Relaxed structures from a DFT study of gaseous RuMeF2; name: difluoro(methyl)ruthenium

They can include metastable forms and fragments. An ion may have rearranged or come apart. Learned potentials proposed many of the starting structures.

The neutral form of RuMeF2 (1 C, 2 F, 3 H and 1 Ru atoms, quartet), relaxed in ωB97X-D3(BJ):
7
pbc="F F F"
Ru -0.259 0.084 1.216
C 0.16 -0.055 -0.757
H -0.777 -0.019 -1.316
H 0.795 0.796 -1.006
H 0.682 -0.996 -0.946
F -1.564 -1.244 1.193
F 0.963 1.434 1.615

The cation of RuMeF2 (1 C, 2 F, 3 H and 1 Ru atoms, charge +1, quintet), relaxed in ωB97X-D3(BJ):
7
pbc="F F F"
Ru 0.184 -0.407 1.114
C -0.144 0.291 -0.739
H -1.194 0.087 -0.954
H 0.141 1.346 -0.71
H 0.548 -0.323 -1.332
F -1.109 -1.685 1.1
F 1.574 0.692 1.521

The anion of RuMeF2 (1 C, 2 F, 3 H and 1 Ru atoms, charge -1, triplet), relaxed in ωB97X-D3(BJ):
7
pbc="F F F"
Ru -0.482 -0.637 0.961
C 0.293 0.393 -0.597
H -0.33 0.246 -1.486
H 0.329 1.464 -0.355
H 1.311 0.037 -0.808
F -2.038 -1.405 0.094
F 0.916 -0.097 2.191
